Relaxed structures: P-43m Cu3NbSe4(110) on F-43m BAs(110)

1 cell of Cu3NbSe4(110) on 3 of BAs(110), with [001] along [1-1-2]; the film is strained by +4.1% and +4.1% in the plane and −2.5% along its normal. The learned potential PET-MAD placed the film on the substrate, for up to three pairs of terminations. DFT then relaxed up to 6 Å on each side of the interface, with the rest of the substrate held and the rest of the film rigid, and the same atoms of each slab alone.

The interface (42 As, 42 B, 18 Cu, 6 Nb and 24 Se atoms), relaxed in r2SCAN+rVV10:
132
Lattice="3.3803 4.7805 0 -6.7606 4.7805 0 0 0 60.48" pbc="T T F"
As -0.003 1.116 6.75
As -3.384 5.897 6.75
As -0.003 5.897 6.75
B -1.693 2.119 7.277
B -5.073 6.899 7.277
B -1.693 6.899 7.277
As -5.071 3.611 8.591
As -1.69 3.611 8.591
As 1.69 3.611 8.591
B -3.381 4.776 8.576
B -0.001 4.776 8.576
B -3.381 9.556 8.576
As 0.003 1.188 10.277
B -1.688 2.383 10.294
As -3.378 5.969 10.277
As 0.003 5.969 10.277
B -5.068 7.164 10.294
B -1.688 7.164 10.294
B 0 0 11.97
As -5.07 3.585 11.97
As -1.69 3.585 11.97
As 1.69 3.585 11.97
B -3.38 4.78 11.97
B 0 4.78 11.97
As 0 1.195 13.66
B -1.69 2.39 13.66
B 1.69 2.39 13.66
As -3.38 5.976 13.66
As 0 5.976 13.66
B -1.69 7.171 13.66
B 0 0 15.35
As -5.07 3.585 15.35
As -1.69 3.585 15.35
As 1.69 3.585 15.35
B -3.38 4.78 15.35
B 0 4.78 15.35
As 0 1.195 17.04
B -1.69 2.39 17.04
B 1.69 2.39 17.04
As -3.38 5.976 17.04
As 0 5.976 17.04
B -1.69 7.171 17.04
B 0 0 18.73
As -5.07 3.585 18.73
As -1.69 3.585 18.73
As 1.69 3.585 18.73
B -3.38 4.78 18.73
B 0 4.78 18.73
As 0 1.195 20.42
B -1.69 2.39 20.42
B 1.69 2.39 20.42
As -3.38 5.976 20.42
As 0 5.976 20.42
B -1.69 7.171 20.42
B 0 0 22.111
As -5.07 3.585 22.111
As -1.69 3.585 22.111
As 1.69 3.585 22.111
B -3.38 4.78 22.111
B 0 4.78 22.111
As 0 1.195 23.801
B -1.69 2.39 23.801
B 1.69 2.39 23.801
As -3.38 5.976 23.801
As 0 5.976 23.801
B -1.69 7.171 23.801
As -1.692 3.591 25.494
As 1.701 3.586 25.489
B -3.384 4.776 25.492
B 0.006 4.771 25.477
As -1.692 8.363 25.484
B -3.376 9.556 25.476
B -1.711 7.152 27.148
As 0.006 1.259 27.156
B -1.678 2.421 27.191
As -3.373 5.952 27.2
As -0.002 6.021 27.168
B -5.045 7.147 27.159
B -0.065 4.553 28.513
B -3.367 9.329 28.454
B -3.353 4.684 28.822
As 1.671 3.593 28.872
As -1.696 8.284 28.889
As -1.674 3.473 29.039
Cu -3.528 8.005 30.57
Se -3.592 5.609 30.695
Se 0.247 6.632 32.385
Nb -2.157 6.61 32.466
Cu -3.877 4.167 32.656
Se -2.942 8.957 32.653
Se 0.423 3.039 34.376
Cu -0.413 5.397 34.366
Se -2.893 5.428 34.492
Cu -3.858 7.693 34.472
Cu -0.444 1.833 36.358
Nb 1.249 4.223 36.354
Se 0.453 6.536 36.352
Se -3.06 9.03 36.355
Se 0.414 3.049 38.333
Se -2.97 5.437 38.253
Cu -0.478 5.377 38.292
Cu -3.858 7.763 38.289
Cu -3.825 4.223 40.234
Nb -2.131 6.613 40.23
Se 0.32 6.64 40.23
Se -2.927 8.927 40.227
Se 0.411 3.047 42.129
Se -2.967 5.439 42.208
Cu -0.478 5.373 42.165
Cu -3.858 7.767 42.168
Cu -0.444 1.833 44.11
Nb 1.249 4.223 44.105
Se 0.453 6.536 44.103
Se -3.06 9.03 44.106
Se -2.97 5.437 46.005
Cu -0.478 5.377 46.044
Cu -3.858 7.763 46.041
Se 0.414 3.049 46.084
Cu -3.825 4.223 47.986
Nb -2.131 6.613 47.981
Se 0.32 6.64 47.982
Se -2.927 8.927 47.979
Se 0.455 3.039 49.87
Cu -0.483 5.32 49.881
Cu -3.824 7.791 49.937
Se -2.963 5.436 49.96
Cu -0.483 1.834 51.796
Se 0.41 6.569 51.772
Nb 1.247 4.203 51.874
Se -3.109 9.058 51.88
Cu -0.623 5.211 53.351
Se 0.16 3.086 53.802

The strained slab of P-43m Cu3NbSe4(110) alone (18 Cu, 6 Nb and 24 Se atoms), relaxed in r2SCAN+rVV10:
48
Lattice="3.3803 4.7805 0 -6.7606 4.7805 0 0 0 38.4" pbc="T T F"
Se -3.165 5.54 7.569
Cu -3.913 7.69 7.965
Nb -2.107 6.664 9.503
Se 0.303 6.75 9.48
Cu -3.836 4.303 9.571
Se -2.944 9.034 9.592
Se 0.453 3.119 11.41
Cu -0.408 5.479 11.423
Se -2.897 5.498 11.513
Cu -3.815 7.786 11.479
Cu -0.407 1.906 13.39
Nb 1.286 4.295 13.386
Se 0.49 6.609 13.383
Se -3.023 9.103 13.386
Cu -0.441 5.449 15.324
Se -2.933 5.51 15.285
Cu -3.821 7.835 15.321
Se 0.451 3.121 15.364
Cu -3.787 4.296 17.266
Nb -2.094 6.686 17.261
Se 0.357 6.712 17.262
Se -2.89 8.999 17.259
Se 0.448 3.12 19.161
Cu -0.441 5.445 19.197
Se -2.93 5.511 19.24
Cu -3.821 7.839 19.2
Cu -0.407 1.906 21.142
Nb 1.286 4.295 21.137
Se 0.49 6.609 21.135
Se -3.023 9.103 21.138
Se -2.933 5.51 23.037
Se 0.451 3.121 23.116
Cu -0.441 5.449 23.075
Cu -3.821 7.835 23.073
Cu -3.787 4.296 25.017
Nb -2.094 6.686 25.013
Se 0.357 6.712 25.014
Se -2.89 8.999 25.011
Se 0.492 3.112 26.901
Cu -0.446 5.393 26.912
Se -2.925 5.509 26.992
Cu -3.786 7.863 26.968
Cu -0.446 1.907 28.828
Se 0.447 6.641 28.803
Nb 1.285 4.275 28.905
Se -3.072 9.131 28.912
Cu -0.586 5.284 30.383
Se 0.197 3.159 30.834
